Relaxed surfaces of SrNiO3 (P63/mmc)

Miller indices refer to the conventional cell with roughly a = 5.3 Å, c = 4.7 Å. A slab's termination, or an adsorbate's site, needn't be the most stable one. Unless it was free, the lattice is the bulk crystal's, which may come from another functional.

A (10-10) slab (6 Ni, 18 O and 6 Sr atoms), relaxed in r2SCAN+U with the first 10 atoms held:
30
Lattice="4.7346 0 0 0 5.3792 0 0 0 27.8227" pbc="T T F"
Sr 1.184 0 12.359
O 1.184 2.69 12.476
O 3.551 1.446 13.194
O 3.551 3.933 13.194
Ni 0 2.69 13.911
Ni 2.367 2.69 13.911
O 1.184 1.446 14.629
O 1.184 3.933 14.629
O 3.551 2.69 15.347
Sr 3.551 0 15.464
O 1.184 0 7.806
Sr 1.184 2.69 7.958
O 3.551 1.28 8.549
O 3.551 4.1 8.549
Ni 2.375 0 9.221
Ni 4.727 0 9.221
O 1.184 1.242 9.961
O 1.184 4.137 9.961
O 3.551 0 10.68
Sr 3.551 2.69 10.838
Sr 1.184 2.69 16.985
O 1.184 0 17.142
O 3.551 1.242 17.862
O 3.551 4.137 17.862
Ni 0.008 0 18.602
Ni 2.359 0 18.602
O 1.184 1.28 19.273
O 1.184 4.1 19.273
Sr 3.551 2.69 19.865
O 3.551 0 20.017

A (30-31) slab (14 Ni, 42 O and 14 Sr atoms), relaxed in r2SCAN+U with the first 29 atoms held:
70
Lattice="5.3792 0 0 2.6896 14.9482 0 0 0 26.4663" pbc="T T F"
O 1.243 0.901 11.333
O 4.136 0.901 11.333
O 2.69 13.376 11.277
Sr 5.379 13.34 11.389
Ni 5.379 4.499 11.758
Sr 2.69 10.606 12.127
O 4.136 8.097 12.182
O 6.622 8.097 12.182
O 5.379 10.57 12.238
Ni 5.379 6.748 12.495
O 5.379 2.927 12.753
O 1.243 5.4 12.808
O 4.136 5.4 12.808
Sr 2.69 2.89 12.864
Ni 5.379 8.998 13.233
Sr 5.379 0.157 13.602
O 2.69 0.12 13.714
O 4.136 12.595 13.658
O 6.622 12.595 13.658
Ni 5.379 11.247 13.971
O 5.379 7.426 14.228
Sr 2.69 7.389 14.34
O 4.136 9.899 14.284
O 6.622 9.899 14.284
Ni 5.379 13.496 14.709
O 1.446 2.146 15.133
O 3.933 2.146 15.133
Sr 5.379 4.656 15.078
O 2.69 4.619 15.189
O 2.69 11.835 7.797
Sr 5.379 12.389 8.075
Ni 2.69 10.255 8.766
O 3.95 13.988 9.237
O 6.808 13.988 9.237
O 5.379 1.563 9.281
Sr 2.69 1.731 9.496
O 2.69 8.646 9.544
Ni 2.69 12.596 9.519
O 4.003 11.278 9.842
O 6.755 11.278 9.842
Sr 5.379 9.087 10.166
Ni 2.69 14.922 10.245
O 1.27 3.58 10.733
O 4.109 3.58 10.733
O 5.379 6.119 10.755
Sr 2.69 6.354 10.821
Ni 5.379 2.255 11.001
Ni 2.69 0.791 15.469
O 5.379 11.88 15.686
O 4.103 14.41 15.726
O 6.655 14.41 15.726
Sr 2.69 12.116 15.885
Ni 2.69 3.065 16.213
Sr 5.379 9.222 16.529
O 1.444 6.711 16.568
O 3.935 6.711 16.568
O 2.69 9.344 16.71
Ni 2.69 5.334 16.921
Sr 5.379 1.513 17.072
O 2.69 1.489 17.179
O 1.424 3.995 17.207
O 3.955 3.995 17.207
Ni 2.69 7.631 17.637
O 3.405 11.539 18.313
O 7.353 11.539 18.313
Ni 2.69 9.858 18.478
O 2.69 6.08 18.611
Sr 5.379 6.274 18.571
O 3.949 8.519 18.638
O 6.809 8.519 18.638
